Relaxed point defects in AsS (Pbcn)

Each is one defect in a periodic cell, named by the atoms that it adds and removes. Nearby atoms may have rearranged, and its site needn't be the most stable one. Unless it was free, the lattice is the bulk crystal's, which may come from another functional.

One interstitial Li atom (As64LiS64, charge +1), relaxed in r2SCAN+rVV10:
129
Lattice="7.4808 -10.3428 0 -7.4808 -10.3428 0 0 0 -18.4633" pbc="T T T"
As 0.983 -16.626 -17.901
As -4.765 -11.46 -17.864
As 2.732 -11.435 -17.855
As 1.04 -6.269 -17.885
S 0.832 -14.384 -17.709
S -4.582 -9.22 -17.676
S 2.903 -9.195 -17.664
S 0.862 -4.025 -17.716
S -2.705 -3.872 -17.635
S -2.736 -14.325 -17.528
S -1.022 -9.139 -17.514
S 6.487 -9.132 -17.499
As -2.775 -6.004 -16.993
As -2.763 -16.456 -16.756
As -0.935 -11.283 -16.819
As 6.51 -11.269 -16.759
S 2.858 -16.115 -15.544
S -6.613 -11.061 -15.4
S 0.87 -11.05 -15.421
S -1.047 -6.006 -15.36
S 2.87 -5.885 -15.42
S -1.006 -16.394 -15.257
S -2.717 -11.319 -15.313
S 4.757 -11.201 -15.25
As 2.822 -13.97 -14.752
As 0.933 -19.258 -14.695
As -0.949 -14.221 -14.662
As -4.653 -14.068 -14.743
As 0.887 -8.905 -14.706
As -0.957 -3.83 -14.702
As -2.792 -9.224 -14.583
As 4.698 -9.034 -14.627
Li -2.972 -6.673 -14.155
As 0.944 -3.88 -13.062
As 0.967 -14.208 -13.041
As -2.83 -14.08 -12.972
As 4.661 -13.915 -13.006
As -4.702 -9.15 -12.985
As 2.769 -9.044 -13.02
As -0.903 -19.235 -12.936
As -0.92 -8.995 -12.919
S 1.08 -16.387 -12.458
S 0.991 -6.055 -12.468
S -4.777 -11.303 -12.376
S 2.732 -11.217 -12.423
S -2.888 -16.238 -12.297
S 6.601 -11.052 -12.261
S -0.847 -11.137 -12.246
S -2.813 -5.678 -12.107
As 2.743 -6.122 -10.958
As 2.733 -16.404 -10.858
As -6.545 -11.306 -10.876
As 1.001 -11.311 -10.888
S -6.466 -9.162 -10.165
S 0.998 -9.168 -10.168
S 2.733 -3.992 -10.188
S 2.704 -14.279 -10.123
S -0.856 -14.384 -10.029
S -2.889 -9.243 -10.009
S 4.582 -9.21 -10.015
S -0.818 -4.051 -9.977
As -1.034 -16.626 -9.858
As -2.726 -11.486 -9.82
As 4.76 -11.45 -9.834
As -0.991 -6.291 -9.777
As 0.975 -14.394 -8.561
As -4.746 -9.253 -8.58
As 2.724 -9.233 -8.59
As 1.044 -4.065 -8.574
S 0.854 -16.648 -8.46
S -4.595 -11.493 -8.406
S 2.901 -11.472 -8.408
S 0.862 -6.307 -8.377
S -2.739 -16.715 -8.281
S -0.999 -11.552 -8.257
S 6.48 -11.531 -8.264
S -2.741 -6.355 -8.248
As -2.768 -14.586 -7.502
As -0.967 -9.413 -7.507
As 6.512 -9.396 -7.503
As -2.769 -4.219 -7.488
S 2.861 -14.812 -6.156
S -6.607 -9.641 -6.161
S 0.871 -9.647 -6.159
S 2.883 -4.486 -6.148
S -1.001 -14.67 -6.021
S -2.73 -9.49 -6.016
S 4.75 -9.481 -6.011
S -1.008 -4.309 -6
As 0.914 -11.813 -5.499
As 2.835 -6.655 -5.502
As -4.647 -6.637 -5.505
As 0.914 -1.465 -5.507
As -0.949 -16.849 -5.431
As -2.78 -11.666 -5.423
As 4.698 -11.659 -5.427
As -0.956 -6.492 -5.426
As 0.963 -16.841 -3.814
As -4.697 -11.661 -3.814
As 2.786 -11.658 -3.81
As 0.96 -6.497 -3.813
As -0.908 -11.814 -3.731
As 4.659 -6.654 -3.739
As -2.826 -6.631 -3.733
As -0.908 -1.461 -3.74
S 1.002 -14.659 -3.234
S -4.747 -9.483 -3.221
S 2.728 -9.48 -3.221
S 1.016 -4.314 -3.229
S -2.857 -14.824 -3.093
S -0.875 -9.648 -3.069
S 6.609 -9.64 -3.074
S -2.87 -4.459 -3.087
As 2.762 -14.548 -1.752
As 2.789 -4.225 -1.75
As -6.51 -9.398 -1.736
As 0.97 -9.395 -1.734
S 2.74 -16.686 -0.973
S -6.486 -11.528 -0.966
S 1.005 -11.523 -0.955
S 2.746 -6.36 -0.981
S -0.858 -16.641 -0.846
S -2.898 -11.479 -0.816
S 4.589 -11.445 -0.811
S -0.856 -6.279 -0.82
As -1.033 -14.396 -0.656
As -0.954 -4.022 -0.74
As -2.734 -9.239 -0.649
As 4.767 -9.208 -0.614

One interstitial Li atom (As64LiS64, charge -1), loosely relaxed in r2SCAN+rVV10:
129
Lattice="7.4808 -10.3428 0 -7.4808 -10.3428 0 0 0 -18.4633" pbc="T T T"
As -0.825 -11.959 -18.253
As 0.899 -16.796 -18.053
As 0.924 -6.28 -17.909
S 0.786 -14.512 -17.77
S 0.808 -4.027 -17.755
As 6.672 -11.414 -17.672
S -0.924 -8.904 -17.68
S -2.78 -14.352 -17.564
S 6.518 -9.18 -17.578
S -2.788 -3.959 -17.59
S 2.897 -9.125 -17.457
S -4.494 -9.095 -17.405
As -2.772 -16.49 -16.853
As 2.905 -11.273 -16.759
As -4.568 -11.234 -16.764
As -2.793 -6.096 -16.842
Li -0.881 -10.668 -16.187
S 2.871 -16.245 -15.452
S 2.845 -5.911 -15.488
S -6.426 -11.043 -15.389
S -1.043 -16.402 -15.305
S -1.023 -6.034 -15.332
S 4.685 -11.224 -15.249
S 1.169 -11.065 -15.181
S -2.883 -11.187 -15.085
As -4.67 -14.106 -14.806
As 2.817 -14.104 -14.777
As 1.033 -19.221 -14.703
As -0.969 -14.227 -14.742
As -0.974 -3.869 -14.732
As 4.692 -9.052 -14.617
As 1.078 -8.875 -14.59
As -2.804 -8.984 -14.528
As 0.932 -14.204 -13.101
As 0.941 -3.867 -13.114
As -0.86 -19.287 -13.024
As -2.845 -14.054 -13.043
As 4.642 -14.054 -13.017
As -4.686 -8.951 -12.865
As -0.848 -8.935 -12.918
As 2.897 -8.963 -12.833
S 0.994 -16.371 -12.482
S 0.995 -6.032 -12.483
S -2.894 -16.204 -12.337
S 2.823 -11.153 -12.277
S -4.727 -11.148 -12.331
S 6.649 -11.085 -12.3
S -2.89 -5.866 -12.326
S -0.803 -11.091 -12.25
As 2.747 -16.441 -10.98
As 2.751 -6.095 -10.982
As -6.5 -11.278 -10.889
As 1.029 -11.28 -10.851
S 2.719 -14.305 -10.218
S 2.718 -3.959 -10.222
S -0.862 -14.365 -10.062
S -6.514 -9.149 -10.108
S 1.003 -9.148 -10.096
S -0.863 -4.027 -10.062
S -2.894 -9.199 -9.956
As -1.041 -16.605 -9.88
S 4.621 -9.194 -9.914
As -1.042 -6.266 -9.879
As -2.733 -11.444 -9.8
As 4.771 -11.44 -9.783
As 1.003 -14.385 -8.642
As 1.003 -4.047 -8.642
S 0.816 -16.624 -8.459
As -4.776 -9.229 -8.545
As 2.733 -9.226 -8.513
S 0.819 -6.286 -8.466
S -4.6 -11.473 -8.393
S 2.911 -11.47 -8.365
S -2.762 -16.686 -8.315
S -2.763 -6.347 -8.312
S -1.015 -11.528 -8.229
S 6.491 -11.524 -8.217
As -2.801 -14.559 -7.533
As -0.982 -9.387 -7.478
As 6.516 -9.384 -7.462
As -2.797 -4.22 -7.532
S 2.836 -14.81 -6.199
S 0.879 -9.646 -6.153
S 2.826 -4.472 -6.213
S -6.601 -9.638 -6.112
S -1.039 -4.301 -6.054
S -1.054 -14.639 -6.041
S -2.766 -9.461 -6.008
S 4.748 -9.463 -5.977
As -4.693 -6.627 -5.51
As 2.783 -6.63 -5.517
As -1.006 -16.811 -5.424
As 0.904 -11.803 -5.443
As -2.798 -11.632 -5.37
As 4.72 -11.634 -5.357
As -0.997 -6.474 -5.44
As 0.877 -1.455 -5.423
As 0.907 -16.805 -3.807
As -4.72 -11.679 -3.757
As 2.792 -11.663 -3.762
As 0.912 -6.458 -3.826
As -0.922 -11.683 -3.674
As -2.869 -6.599 -3.746
As 4.599 -6.58 -3.734
As -0.925 -1.36 -3.626
S 0.963 -14.626 -3.256
S -0.858 -9.478 -3.168
S 0.952 -4.28 -3.25
S -2.957 -14.752 -3.139
S -4.797 -9.544 -3.06
S 2.776 -9.519 -3.073
S -2.911 -4.428 -3.11
S 6.584 -9.521 -3.047
As 2.719 -14.573 -1.732
As 0.887 -9.344 -1.678
As 2.72 -4.196 -1.737
As -6.583 -9.39 -1.61
S 2.715 -16.734 -1.097
S 0.999 -11.536 -1.1
S 2.675 -6.348 -1.009
S -0.885 -16.929 -0.882
S -2.687 -11.382 -0.888
S -0.919 -6.246 -0.866
S -6.535 -11.514 -0.799
As -1.031 -14.332 -0.652
As -1.051 -4.022 -0.716
S 4.768 -11.449 -0.621
As 4.68 -9.191 -0.544
As -2.697 -9.088 -0.494

One interstitial Li atom (As64LiS64, atomic moments summing to 0.6 μB), loosely relaxed in r2SCAN+rVV10:
129
Lattice="7.4808 -10.3428 0 -7.4808 -10.3428 0 0 0 -18.4633" pbc="T T T"
As 2.72 -11.509 -17.893
As 1.078 -16.645 -17.809
As 0.984 -6.397 -17.818
S 2.925 -9.273 -17.663
S -4.651 -9.112 -17.744
S 0.857 -14.397 -17.626
S 0.848 -4.151 -17.625
S -2.731 -14.405 -17.475
S -1.053 -9.172 -17.494
S 6.532 -9.225 -17.506
S -2.72 -4.005 -17.459
As -0.991 -11.287 -16.768
As -2.747 -16.532 -16.701
As 6.521 -11.346 -16.726
As -2.769 -6.148 -16.722
Li -4.668 -10.928 -16.264
S 2.874 -16.253 -15.364
S 0.847 -11.083 -15.43
S 2.881 -5.933 -15.364
S 4.755 -11.257 -15.256
S -0.998 -16.42 -15.196
S -6.732 -11.09 -15.187
S -1.018 -6.072 -15.197
S -2.652 -11.216 -15.107
As 0.901 -8.91 -14.785
As 0.88 -19.224 -14.661
As -4.646 -14.107 -14.719
As 2.829 -14.086 -14.719
As 4.699 -9.077 -14.673
As -0.953 -14.237 -14.638
As -2.767 -9.002 -14.607
As -0.949 -3.894 -14.633
As 2.769 -9.035 -13.087
As 0.958 -14.206 -13.02
As -4.696 -9.011 -12.985
As -0.875 -8.858 -12.954
As 0.965 -3.871 -13.018
As -0.959 -19.21 -12.921
As -2.827 -14.059 -12.947
As 4.655 -14.057 -12.949
S 2.725 -11.201 -12.46
S 1.015 -16.372 -12.397
S -4.758 -11.189 -12.403
S 1.02 -6.032 -12.391
S -0.861 -11.019 -12.281
S -2.867 -16.206 -12.243
S 6.592 -11.026 -12.24
S -2.874 -5.863 -12.244
As 2.767 -16.424 -10.896
As -6.518 -11.245 -10.892
As 0.983 -11.243 -10.932
As 2.773 -6.082 -10.894
S 2.738 -14.284 -10.16
S -6.474 -9.101 -10.179
S 1.011 -9.099 -10.216
S 2.746 -3.941 -10.159
S 4.575 -9.155 -10.069
S -0.844 -14.34 -9.997
S -2.89 -9.147 -10.045
S -0.838 -3.998 -10.004
As -2.716 -11.389 -9.877
As 4.748 -11.395 -9.899
As -1.03 -16.58 -9.787
As -1.021 -6.24 -9.797
As 1.019 -14.349 -8.584
As -4.747 -9.172 -8.603
As 2.724 -9.178 -8.623
As 1.023 -4.005 -8.589
S 2.882 -11.419 -8.469
S 0.837 -16.588 -8.376
S -4.578 -11.414 -8.439
S 0.845 -6.244 -8.386
S -0.987 -11.459 -8.314
S 6.466 -11.467 -8.316
S -2.745 -16.643 -8.217
S -2.738 -6.303 -8.228
As -0.948 -9.323 -7.561
As 6.495 -9.326 -7.577
As -2.768 -4.168 -7.462
As -2.765 -14.508 -7.447
S -6.63 -9.558 -6.219
S 0.892 -9.569 -6.213
S 2.87 -14.759 -6.123
S -2.711 -9.402 -6.069
S 4.727 -9.409 -6.088
S 2.873 -4.415 -6.107
S -1.013 -14.592 -5.951
S -1.008 -4.248 -5.973
As 0.934 -11.742 -5.57
As 0.909 -1.386 -5.581
As -2.769 -11.582 -5.496
As 4.678 -11.586 -5.498
As -4.647 -6.583 -5.462
As 2.83 -6.588 -5.463
As -0.956 -16.776 -5.373
As -0.956 -6.429 -5.388
As -4.692 -11.612 -3.886
As 2.792 -11.619 -3.859
As 0.964 -16.78 -3.762
As -0.892 -11.762 -3.811
As 0.957 -6.462 -3.768
As -0.927 -1.424 -3.822
As -2.824 -6.595 -3.692
As 4.648 -6.608 -3.684
S -4.76 -9.432 -3.288
S 1.005 -14.609 -3.151
S 2.757 -9.464 -3.197
S -0.832 -9.609 -3.13
S 6.57 -9.616 -3.115
S 1.005 -4.301 -3.128
S -2.877 -14.804 -2.974
S -2.865 -4.432 -3.017
As -6.501 -9.385 -1.778
As 2.773 -14.53 -1.667
As 0.96 -9.407 -1.744
As 2.759 -4.336 -1.609
S -6.549 -11.598 -1.242
S -2.879 -11.467 -1.063
S 0.99 -11.547 -0.984
S 2.779 -16.666 -0.923
S 2.723 -6.49 -0.892
S -0.813 -16.692 -0.76
S 4.603 -11.521 -0.811
S -0.874 -6.363 -0.771
As -1 -14.453 -0.59
As 4.789 -9.281 -0.613
As -2.865 -9.185 -0.564
As -1.016 -4.115 -0.589
As -4.73 -12.097 -0.022
